Relaxed point defects in Be2P6Zn (P-1)

Each is one defect in a periodic cell, named by the atoms that it adds and removes. Nearby atoms may have rearranged, and its site needn't be the most stable one. Unless it was free, the lattice is the bulk crystal's, which may come from another functional.

P in place of one Be atom (Be31P97Zn16, charge +2, atomic moments summing to 0.4 μB), relaxed in r2SCAN:
144
Lattice="-1.0413 -6.9589 -7.228 0.0346 -7.0368 7.2284 -24.4184 0.0032 0.0016" pbc="T T T"
Zn -22.12 -6.522 -6.561
P -2.875 -6.879 -6.163
P -7.433 -6.451 -5.857
Be -8.795 -8.163 -5.744
P -12.4 -6.171 -5.483
Be -13.747 -7.775 -5.385
Be -17.397 -5.805 -5.094
P -18.78 -7.498 -5.021
Be -24.72 -8.781 -4.569
P -23.394 -7.046 -4.641
P -24.657 -5.24 -4.551
Zn -4.278 -9.555 -4.275
P -3.937 -7.194 -4.275
Zn -5.89 -5.922 -4.128
P -9.875 -8.064 -3.863
Be -9.667 -4.586 -3.867
P -11.31 -9.736 -3.71
P -11.056 -6.224 -3.723
P -14.909 -7.719 -3.5
P -14.63 -4.224 -3.489
Be -16.241 -9.38 -3.388
P -16.088 -5.881 -3.362
P -20.079 -10.434 -3.115
Zn -20.081 -8.03 -3.107
P -19.572 -3.434 -3.135
Zn -21.711 -4.397 -2.961
P -22.025 -6.759 -2.947
P -1.314 -8.726 -2.676
Be -1.261 -5.176 -2.657
P -2.571 -6.918 -2.584
P -2.335 -3.3 -2.552
P -2.838 -10.298 -2.549
P -7.427 -10.054 -2.24
P -7.188 -6.464 -2.209
P -6.924 -3.058 -2.239
P -8.925 -11.651 -2.119
Be -8.553 -8.177 -2.131
P -8.424 -4.652 -2.121
Be -11.967 -2.612 -1.859
P -13.778 -11.338 -1.774
Be -12.492 -9.605 -1.827
P -13.568 -7.772 -1.752
Be -12.183 -6.176 -1.83
P -13.239 -4.335 -1.764
P -17.359 -9.35 -1.548
Be -17.142 -5.763 -1.486
P -16.807 -2.318 -1.517
P -18.83 -10.963 -1.39
P -18.294 -3.915 -1.427
P -18.51 -7.494 -1.342
P -23.096 -7.082 -1.065
P -23.396 -10.691 -1.031
Be -24.447 -8.776 -0.954
P -22.882 -3.691 -1.029
Be -23.94 -1.778 -0.957
P -24.887 -12.312 -0.943
P -24.382 -5.305 -0.94
P -3.854 -9.833 -0.669
Zn -3.866 -7.445 -0.665
P -3.348 -2.835 -0.67
P -6.325 -13.182 -0.515
Zn -5.966 -10.808 -0.521
P -5.824 -6.183 -0.515
Zn -5.461 -3.811 -0.52
P -11.255 -13.249 -0.167
Be -9.89 -11.573 -0.21
P -11.068 -9.765 -0.159
P -9.601 -8.128 -0.217
P -10.747 -6.251 -0.167
Be -9.383 -4.572 -0.209
P -10.562 -2.767 -0.156
P -9.098 -1.13 -0.216
P -16.359 -12.956 0.209
P -14.871 -11.386 0.162
P -15.981 -9.488 0.187
P -14.593 -7.52 0.18
P -15.798 -5.735 0.209
P -14.309 -4.13 0.157
Be -15.533 -2.409 0.195
P -14.147 -0.808 0.163
Zn -20.024 -10.189 0.521
P -19.617 -7.824 0.513
Zn -19.48 -3.187 0.513
P -19.105 -0.815 0.512
P -22.103 -11.175 0.669
Zn -21.596 -6.545 0.671
P -21.577 -4.169 0.667
P -1.047 -8.687 0.936
P -0.541 -1.689 0.936
Be -1.498 -12.222 0.952
P -2.542 -10.304 1.023
Be -0.997 -5.218 0.952
P -2.04 -3.303 1.025
P -2.336 -6.916 1.065
P -7.142 -10.079 1.409
P -6.894 -6.489 1.372
P -6.638 -3.081 1.407
P -8.628 -11.681 1.492
Be -8.255 -8.199 1.482
P -8.124 -4.681 1.494
P -11.847 -6.191 1.75
P -12.163 -9.637 1.763
Be -12.9 -4.361 1.846
P -11.643 -2.641 1.78
Be -13.407 -11.371 1.886
Be -13.187 -7.791 1.879
Be -16.838 -5.786 2.12
P -16.5 -2.348 2.124
P -18.527 -10.982 2.207
P -17.034 -9.367 2.157
P -18.217 -7.514 2.163
P -18.003 -3.94 2.237
P -22.597 -3.696 2.545
P -23.107 -10.696 2.55
P -22.866 -7.083 2.584
Be -24.188 -8.821 2.658
P -24.119 -5.271 2.674
Zn -3.74 -9.595 2.949
P -3.401 -7.233 2.952
P -5.856 -10.561 3.112
Zn -5.353 -5.962 3.103
P -5.352 -3.563 3.111
P -9.336 -8.101 3.36
Be -9.125 -4.622 3.368
P -10.769 -9.773 3.498
P -10.511 -6.256 3.509
P -14.357 -7.762 3.73
P -14.11 -4.27 3.718
Be -15.69 -9.418 3.871
P -15.554 -5.933 3.864
Zn -19.545 -8.069 4.116
P -21.488 -6.798 4.264
Zn -21.177 -4.436 4.273
P -0.776 -8.764 4.553
P -2.033 -6.956 4.641
Be -0.723 -5.215 4.569
P -6.65 -6.505 5.022
Be -8.017 -8.219 5.097
Be -11.655 -6.233 5.4
P -13.016 -7.831 5.478
Be -16.633 -5.865 5.729
P -18.007 -7.553 5.847
P -22.55 -7.124 6.157
Zn -3.327 -7.484 6.562

P in place of one Zn atom (Be32P97Zn15, charge +1), relaxed in r2SCAN:
144
Lattice="-1.0413 -6.9589 -7.228 0.0346 -7.0368 7.2284 -24.4184 0.0032 0.0016" pbc="T T T"
Zn -22.074 -6.56 -6.529
P -2.891 -6.913 -6.111
P -7.441 -6.453 -5.855
Be -8.807 -8.161 -5.755
P -12.39 -6.149 -5.502
Be -13.747 -7.746 -5.419
Be -17.334 -5.746 -5.168
P -18.777 -7.431 -5.07
P -23.437 -7.074 -4.634
Be -24.743 -8.838 -4.526
P -24.69 -5.291 -4.477
Zn -4.303 -9.59 -4.231
P -3.965 -7.233 -4.234
Zn -5.916 -5.939 -4.116
P -9.87 -8.06 -3.882
Be -9.669 -4.58 -3.876
P -11.044 -6.213 -3.754
P -11.308 -9.729 -3.747
P -14.889 -7.699 -3.542
P -14.633 -4.179 -3.54
Be -16.282 -9.328 -3.409
P -16.066 -5.86 -3.407
P -19.444 -3.421 -3.353
P -20.09 -10.362 -3.16
Zn -20.042 -7.935 -3.126
P -22.143 -6.741 -2.889
P -21.803 -4.467 -2.706
P -1.319 -8.774 -2.623
Be -1.334 -5.237 -2.599
P -2.846 -10.338 -2.508
P -2.604 -6.975 -2.543
P -2.351 -3.329 -2.498
P -7.432 -10.059 -2.236
P -7.194 -6.474 -2.2
P -6.931 -3.063 -2.239
P -8.933 -11.652 -2.122
Be -8.569 -8.181 -2.137
P -8.428 -4.658 -2.123
Be -12.487 -9.589 -1.877
Be -12.185 -6.154 -1.88
Be -11.984 -2.594 -1.879
P -13.749 -11.317 -1.808
P -13.533 -7.749 -1.803
P -13.25 -4.317 -1.804
P -18.789 -10.864 -1.47
P -17.293 -9.265 -1.541
Be -17.136 -5.745 -1.536
P -18.278 -3.883 -1.543
P -16.786 -2.279 -1.548
P -18.516 -7.45 -1.401
P -23.153 -7.11 -0.965
P -23.137 -3.784 -0.954
P -24.858 -12.34 -0.872
P -23.345 -10.739 -0.888
Be -24.453 -8.851 -0.885
Be -23.987 -1.77 -0.914
P -24.542 -5.432 -0.837
P -3.854 -9.874 -0.626
Zn -3.89 -7.489 -0.612
P -3.369 -2.858 -0.624
P -6.335 -13.186 -0.511
Zn -5.984 -10.819 -0.516
P -5.824 -6.193 -0.506
Zn -5.489 -3.823 -0.516
P -11.254 -13.236 -0.187
Be -9.899 -11.563 -0.216
P -11.072 -9.756 -0.178
P -9.606 -8.121 -0.228
P -10.753 -6.238 -0.189
Be -9.395 -4.567 -0.217
P -10.567 -2.759 -0.179
P -9.101 -1.124 -0.23
P -14.834 -11.188 0.114
Be -15.967 -9.353 0.122
P -14.628 -7.69 0.106
P -14.337 -4.185 0.123
P -14.144 -0.719 0.121
P -16.294 -12.837 0.156
P -15.801 -5.82 0.168
Be -15.523 -2.384 0.165
Zn -19.45 -3.196 0.402
Zn -19.879 -10.166 0.501
P -19.578 -7.791 0.487
P -19.086 -0.817 0.467
P -21.609 -4.189 0.631
Zn -21.543 -6.573 0.703
P -21.979 -11.219 0.808
Be -1.516 -12.248 0.991
P -1.039 -8.758 1.014
P -0.562 -1.728 0.986
P -2.56 -10.349 1.079
P -2.358 -6.99 1.145
Be -1.073 -5.281 1.069
P -2.069 -3.339 1.072
P -7.141 -10.08 1.406
P -6.903 -6.493 1.374
P -6.64 -3.083 1.408
P -8.631 -11.677 1.486
Be -8.269 -8.2 1.474
P -8.129 -4.681 1.488
P -12.157 -9.624 1.747
P -11.851 -6.185 1.728
P -11.652 -2.628 1.746
Be -13.416 -11.353 1.817
Be -13.206 -7.779 1.811
Be -12.916 -4.353 1.82
P -16.869 -9.224 2.027
P -18.296 -10.86 2.104
Be -16.841 -5.758 2.084
P -16.506 -2.296 2.079
P -18.192 -7.477 2.158
P -18.014 -3.89 2.181
P -22.611 -3.74 2.549
P -22.838 -7.106 2.632
P -23.078 -10.803 2.741
P -24.122 -5.314 2.722
Be -24.151 -8.843 2.764
Zn -3.766 -9.633 3.004
P -3.429 -7.277 3.018
P -5.869 -10.582 3.116
Zn -5.377 -5.977 3.11
P -5.366 -3.583 3.117
P -9.334 -8.101 3.346
Be -9.134 -4.62 3.355
P -10.77 -9.77 3.481
P -10.509 -6.255 3.48
P -14.342 -7.721 3.697
P -14.102 -4.214 3.693
Be -15.708 -9.352 3.823
P -15.537 -5.886 3.828
Zn -19.485 -8.076 4.055
P -21.463 -6.823 4.312
Zn -21.123 -4.449 4.31
P -0.803 -8.779 4.607
Be -0.705 -5.239 4.629
P -2.048 -6.973 4.693
P -6.661 -6.51 5.024
Be -8.033 -8.22 5.089
P -13.001 -7.797 5.443
Be -11.651 -6.199 5.359
Be -16.615 -5.795 5.697
P -17.986 -7.512 5.809
P -22.535 -7.161 6.201
Zn -3.354 -7.503 6.603

P in place of one Zn atom (Be32P97Zn15, charge +3), relaxed in r2SCAN:
144
Lattice="-1.0413 -6.9589 -7.228 0.0346 -7.0368 7.2284 -24.4184 0.0032 0.0016" pbc="T T T"
Zn -22.072 -6.534 -6.579
P -2.871 -6.896 -6.171
P -7.432 -6.465 -5.859
Be -8.802 -8.172 -5.75
P -12.391 -6.171 -5.486
Be -13.764 -7.771 -5.389
Be -17.364 -5.771 -5.104
P -18.761 -7.46 -5.032
P -23.417 -7.032 -4.679
Be -24.727 -8.809 -4.569
P -24.707 -5.273 -4.534
Zn -4.302 -9.565 -4.268
P -3.938 -7.209 -4.286
Zn -5.903 -5.931 -4.132
P -9.869 -8.079 -3.873
Be -9.667 -4.601 -3.869
P -11.311 -9.747 -3.728
P -11.055 -6.243 -3.732
P -14.901 -7.722 -3.501
P -14.64 -4.207 -3.506
Be -16.282 -9.357 -3.366
P -16.078 -5.88 -3.364
P -20.093 -10.373 -3.111
Zn -20.016 -7.963 -3.104
P -19.473 -3.338 -3.129
P -22.094 -6.737 -2.944
P -21.805 -4.434 -2.935
P -1.311 -8.744 -2.672
Be -1.324 -5.192 -2.65
P -2.585 -6.944 -2.587
P -2.842 -10.307 -2.546
P -2.351 -3.298 -2.543
P -7.43 -10.064 -2.242
P -7.181 -6.482 -2.211
P -6.926 -3.067 -2.243
P -8.925 -11.666 -2.124
Be -8.561 -8.19 -2.135
P -8.418 -4.669 -2.126
Be -12.484 -9.614 -1.853
Be -11.978 -2.618 -1.856
P -13.765 -11.345 -1.777
Be -12.189 -6.189 -1.846
P -13.261 -4.347 -1.775
P -13.572 -7.789 -1.746
P -17.298 -9.292 -1.499
Be -17.129 -5.786 -1.489
P -16.785 -2.282 -1.51
P -18.795 -10.882 -1.417
P -18.514 -7.474 -1.362
P -18.268 -3.915 -1.407
P -23.38 -10.702 -0.964
P -23.108 -7.068 -1.019
P -22.94 -3.747 -1.043
Be -23.945 -1.746 -0.986
P -24.883 -12.306 -0.924
Be -24.448 -8.802 -0.946
P -24.44 -5.344 -0.939
P -3.855 -9.842 -0.667
Zn -3.885 -7.457 -0.657
P -3.361 -2.837 -0.662
P -6.332 -13.181 -0.517
Zn -5.981 -10.814 -0.523
P -5.822 -6.186 -0.515
Zn -5.482 -3.816 -0.522
P -11.26 -13.259 -0.172
Be -9.89 -11.58 -0.214
P -11.07 -9.772 -0.163
P -9.599 -8.138 -0.221
P -10.756 -6.264 -0.174
Be -9.385 -4.581 -0.215
P -10.568 -2.775 -0.163
P -9.098 -1.139 -0.22
P -14.165 -0.73 0.148
P -16.318 -12.844 0.204
P -14.842 -11.215 0.151
Be -16.031 -9.418 0.205
P -14.663 -7.726 0.177
P -15.812 -5.847 0.219
P -14.339 -4.217 0.153
Be -15.531 -2.425 0.209
Zn -19.924 -10.159 0.524
P -19.588 -7.803 0.516
Zn -19.427 -3.165 0.514
P -19.085 -0.808 0.511
P -21.527 -4.199 0.632
P -22.017 -11.197 0.707
Zn -21.535 -6.576 0.688
Be -1.533 -12.217 0.934
P -0.533 -1.716 0.932
P -2.554 -10.31 1.031
P -1.03 -8.717 0.951
Be -1.028 -5.222 0.987
P -2.052 -3.311 1.029
P -2.328 -6.943 1.075
P -7.144 -10.089 1.403
P -6.893 -6.504 1.369
P -6.642 -3.09 1.405
P -8.627 -11.693 1.489
Be -8.262 -8.211 1.477
P -8.125 -4.696 1.489
P -11.844 -6.205 1.745
Be -13.425 -11.373 1.847
P -12.146 -9.644 1.767
Be -13.22 -7.806 1.843
Be -12.924 -4.378 1.848
P -11.648 -2.647 1.766
P -16.98 -9.3 2.127
Be -16.851 -5.787 2.131
P -16.496 -2.324 2.124
P -18.473 -10.934 2.229
P -18.226 -7.496 2.202
P -18.004 -3.909 2.248
P -22.599 -3.713 2.501
P -23.138 -10.754 2.588
P -22.851 -7.078 2.59
Be -24.175 -8.794 2.705
P -24.119 -5.278 2.67
Zn -3.77 -9.59 2.957
P -3.402 -7.233 2.957
P -5.862 -10.575 3.108
Zn -5.369 -5.967 3.098
P -5.36 -3.576 3.11
P -9.326 -8.118 3.355
Be -9.128 -4.635 3.36
P -10.769 -9.785 3.5
P -10.513 -6.283 3.498
P -14.354 -7.743 3.722
P -14.106 -4.243 3.723
Be -15.731 -9.393 3.859
P -15.549 -5.91 3.866
Zn -19.509 -7.952 4.124
P -21.495 -6.781 4.28
Zn -21.139 -4.423 4.281
P -0.794 -8.761 4.56
P -2.038 -6.949 4.646
Be -0.717 -5.21 4.575
P -6.648 -6.519 5.016
Be -8.023 -8.228 5.095
Be -11.645 -6.222 5.379
P -13.024 -7.824 5.473
Be -16.615 -5.804 5.737
P -17.982 -7.514 5.858
P -22.546 -7.114 6.166
Zn -3.352 -7.485 6.56

P in place of one Zn atom (Be32P97Zn15, charge -1), loosely relaxed in r2SCAN:
144
Lattice="-1.0413 -6.9589 -7.228 0.0346 -7.0368 7.2284 -24.4184 0.0032 0.0016" pbc="T T T"
Zn -22.109 -6.49 -6.604
P -2.882 -6.811 -6.172
P -7.426 -6.446 -5.868
Be -8.801 -8.161 -5.758
P -12.4 -6.194 -5.486
Be -13.755 -7.798 -5.39
P -18.769 -7.498 -5.064
Be -17.378 -5.805 -5.12
P -23.401 -6.985 -4.661
Be -24.73 -8.706 -4.594
P -24.64 -5.165 -4.552
Zn -4.281 -9.517 -4.29
P -3.935 -7.155 -4.283
Zn -5.892 -5.908 -4.13
P -9.87 -8.081 -3.88
Be -9.672 -4.604 -3.873
P -11.308 -9.757 -3.738
P -11.052 -6.243 -3.738
P -14.895 -7.775 -3.503
P -14.633 -4.251 -3.519
Be -16.296 -9.4 -3.363
P -16.066 -5.934 -3.373
P -20.071 -10.422 -3.114
Zn -20.05 -8.023 -3.118
P -22.03 -6.757 -2.963
P -19.424 -3.685 -2.984
Zn -21.669 -4.401 -2.945
P -1.311 -8.671 -2.681
Be -1.241 -5.12 -2.661
P -2.848 -10.234 -2.556
P -2.565 -6.862 -2.596
P -2.328 -3.244 -2.558
P -7.433 -10.051 -2.243
P -7.187 -6.463 -2.214
P -6.935 -3.057 -2.242
P -8.933 -11.65 -2.129
Be -8.566 -8.181 -2.137
P -8.43 -4.659 -2.128
Be -12.495 -9.642 -1.858
Be -12.198 -6.211 -1.855
Be -11.988 -2.637 -1.869
P -13.767 -11.372 -1.782
P -13.55 -7.817 -1.75
P -13.235 -4.37 -1.795
P -17.305 -9.369 -1.485
Be -17.058 -5.928 -1.457
P -16.788 -2.433 -1.488
P -18.819 -10.958 -1.395
P -18.511 -7.553 -1.373
P -18.162 -4.12 -1.279
P -23.086 -7.025 -1.057
P -23.413 -10.599 -0.991
P -22.86 -3.632 -1.042
Be -23.907 -1.698 -0.971
P -24.932 -12.197 -0.913
Be -24.447 -8.699 -0.942
P -24.372 -5.247 -0.944
P -3.859 -9.782 -0.669
Zn -3.854 -7.401 -0.68
P -3.36 -2.781 -0.683
P -6.324 -13.161 -0.527
Zn -5.964 -10.785 -0.52
P -5.821 -6.165 -0.524
Zn -5.461 -3.789 -0.525
P -11.264 -13.261 -0.176
Be -9.9 -11.582 -0.216
P -11.07 -9.782 -0.165
P -9.605 -8.138 -0.223
P -10.762 -6.265 -0.171
Be -9.397 -4.586 -0.216
P -10.566 -2.784 -0.171
P -9.102 -1.139 -0.227
P -14.882 -11.283 0.134
P -14.318 -4.264 0.134
P -16.357 -12.932 0.177
Be -16.031 -9.464 0.219
P -14.629 -7.811 0.183
P -15.759 -5.928 0.227
Be -15.506 -2.464 0.213
P -14.155 -0.789 0.158
P -19.56 -7.788 0.547
Zn -19.46 -3.239 0.529
P -19.132 -0.885 0.491
Zn -19.947 -10.155 0.566
P -22.074 -11.119 0.669
Zn -21.546 -6.531 0.695
P -21.59 -4.132 0.669
P -1.044 -8.623 0.948
Be -1.001 -5.15 0.937
P -0.545 -1.621 0.915
Be -1.508 -12.137 0.972
P -2.552 -10.231 1.035
P -2.042 -3.242 1.007
P -2.341 -6.858 1.061
P -7.148 -10.076 1.405
P -6.888 -6.485 1.364
P -6.644 -3.078 1.402
P -8.63 -11.683 1.486
Be -8.261 -8.198 1.473
P -8.127 -4.685 1.484
Be -13.439 -11.411 1.829
P -12.159 -9.677 1.763
P -11.862 -6.234 1.751
Be -12.92 -4.405 1.838
P -11.654 -2.673 1.758
Be -13.208 -7.847 1.855
P -16.985 -9.327 2.129
Be -16.819 -5.839 2.093
P -16.499 -2.363 2.113
P -18.181 -7.495 2.207
P -18.447 -10.965 2.257
P -17.986 -3.971 2.255
P -22.626 -3.612 2.52
P -23.06 -10.637 2.56
P -22.864 -6.968 2.626
Be -24.145 -8.744 2.663
P -24.153 -5.18 2.657
Zn -3.748 -9.545 2.953
P -3.393 -7.186 2.954
P -5.856 -10.546 3.11
Zn -5.354 -5.946 3.1
P -5.352 -3.548 3.106
P -9.33 -8.118 3.348
Be -9.136 -4.638 3.353
P -10.765 -9.799 3.494
P -10.512 -6.28 3.494
P -14.374 -7.804 3.732
P -14.114 -4.287 3.713
P -15.554 -5.957 3.848
Be -15.746 -9.456 3.861
P -21.538 -6.568 4.291
Zn -21.209 -4.271 4.28
P -0.764 -8.711 4.548
P -19.916 -8.661 4.613
P -2.02 -6.898 4.637
Be -0.723 -5.137 4.568
P -6.652 -6.499 5.013
Be -8.027 -8.219 5.089
Be -11.668 -6.249 5.374
P -13.019 -7.853 5.47
P -18.122 -7.76 5.741
Be -16.7 -5.917 5.678
P -22.59 -6.99 6.129
Zn -3.317 -7.436 6.543

P in place of one Zn atom (Be32P97Zn15, charge +2, atomic moments summing to 0.6 μB), relaxed in r2SCAN:
144
Lattice="-1.0413 -6.9589 -7.228 0.0346 -7.0368 7.2284 -24.4184 0.0032 0.0016" pbc="T T T"
Zn -22.072 -6.544 -6.566
P -2.882 -6.915 -6.158
P -7.441 -6.458 -5.859
Be -8.81 -8.166 -5.753
P -12.391 -6.159 -5.489
Be -13.744 -7.756 -5.397
Be -17.35 -5.762 -5.116
P -18.762 -7.451 -5.036
P -23.437 -7.056 -4.675
Be -24.737 -8.829 -4.562
P -24.726 -5.299 -4.527
Zn -4.308 -9.579 -4.251
P -3.949 -7.223 -4.273
Zn -5.912 -5.935 -4.132
P -9.873 -8.067 -3.877
Be -9.672 -4.588 -3.872
P -11.309 -9.736 -3.737
P -11.049 -6.223 -3.738
P -14.892 -7.712 -3.514
P -14.632 -4.192 -3.515
Be -16.273 -9.343 -3.376
P -16.064 -5.869 -3.375
P -19.41 -3.301 -3.162
P -20.084 -10.371 -3.122
Zn -20.028 -7.955 -3.108
P -22.132 -6.749 -2.929
P -21.837 -4.468 -2.898
P -1.317 -8.763 -2.66
P -2.596 -6.965 -2.572
Be -1.334 -5.216 -2.635
P -2.846 -10.327 -2.532
P -2.356 -3.316 -2.529
P -7.435 -10.06 -2.241
P -7.189 -6.476 -2.212
P -6.931 -3.063 -2.241
P -8.932 -11.657 -2.124
Be -8.57 -8.183 -2.136
P -8.425 -4.663 -2.125
Be -12.487 -9.601 -1.862
Be -12.191 -6.174 -1.857
Be -11.985 -2.604 -1.864
P -13.752 -11.329 -1.786
P -13.55 -7.77 -1.766
P -13.249 -4.332 -1.784
P -17.293 -9.28 -1.509
Be -17.118 -5.774 -1.499
P -16.764 -2.274 -1.507
P -18.789 -10.874 -1.424
P -18.514 -7.464 -1.373
P -18.24 -3.896 -1.424
P -23.129 -7.093 -0.998
P -22.978 -3.781 -1.037
Be -23.95 -1.771 -0.972
P -24.878 -12.328 -0.911
P -23.378 -10.72 -0.949
Be -24.459 -8.826 -0.926
P -24.472 -5.378 -0.911
P -3.86 -9.858 -0.654
P -3.368 -2.849 -0.651
Zn -3.898 -7.473 -0.64
P -6.338 -13.182 -0.516
Zn -5.992 -10.814 -0.523
P -5.829 -6.188 -0.513
Zn -5.493 -3.819 -0.52
P -11.258 -13.245 -0.178
Be -9.9 -11.571 -0.216
P -11.071 -9.764 -0.168
P -9.606 -8.127 -0.224
P -10.754 -6.247 -0.177
Be -9.395 -4.574 -0.217
P -10.568 -2.767 -0.171
P -9.104 -1.13 -0.225
P -14.834 -11.197 0.141
P -14.331 -4.2 0.144
P -14.151 -0.721 0.148
P -16.301 -12.833 0.196
Be -16.002 -9.39 0.179
P -14.648 -7.717 0.152
P -15.796 -5.835 0.205
Be -15.507 -2.399 0.205
Zn -19.911 -10.164 0.527
P -19.582 -7.801 0.509
Zn -19.423 -3.173 0.486
P -19.079 -0.807 0.502
P -21.541 -4.206 0.627
P -22.019 -11.204 0.733
Zn -21.536 -6.586 0.694
Be -1.54 -12.238 0.945
P -0.545 -1.733 0.943
P -2.565 -10.33 1.048
P -1.041 -8.739 0.969
Be -1.043 -5.247 1.01
P -2.064 -3.329 1.044
P -2.341 -6.965 1.095
P -7.146 -10.083 1.402
P -6.902 -6.498 1.371
P -6.644 -3.085 1.405
P -8.632 -11.684 1.487
Be -8.271 -8.205 1.476
P -8.13 -4.686 1.486
P -11.852 -6.197 1.74
Be -13.413 -11.363 1.836
P -12.156 -9.634 1.76
Be -13.205 -7.792 1.832
Be -12.91 -4.365 1.839
P -11.651 -2.637 1.758
P -16.947 -9.286 2.097
Be -16.833 -5.774 2.117
P -16.491 -2.312 2.115
P -18.422 -10.911 2.202
P -18.203 -7.485 2.184
P -17.999 -3.902 2.231
P -22.602 -3.73 2.508
P -23.146 -10.789 2.625
P -22.847 -7.1 2.603
Be -24.175 -8.822 2.72
P -24.118 -5.3 2.682
Zn -3.779 -9.607 2.974
P -3.413 -7.25 2.976
P -5.871 -10.578 3.111
Zn -5.378 -5.971 3.101
P -5.365 -3.58 3.112
P -9.335 -8.106 3.352
Be -9.136 -4.626 3.356
P -10.771 -9.776 3.492
P -10.511 -6.263 3.491
P -14.352 -7.737 3.715
P -14.099 -4.227 3.714
Be -15.717 -9.376 3.851
P -15.536 -5.897 3.856
Zn -19.477 -7.947 4.106
P -21.485 -6.793 4.288
Zn -21.13 -4.43 4.286
P -0.799 -8.778 4.574
Be -0.714 -5.229 4.589
P -2.042 -6.966 4.661
P -6.658 -6.513 5.017
Be -8.033 -8.223 5.092
Be -11.653 -6.212 5.371
P -13.013 -7.808 5.464
Be -16.6 -5.794 5.732
P -17.967 -7.505 5.853
P -22.541 -7.138 6.174
Zn -3.364 -7.495 6.573
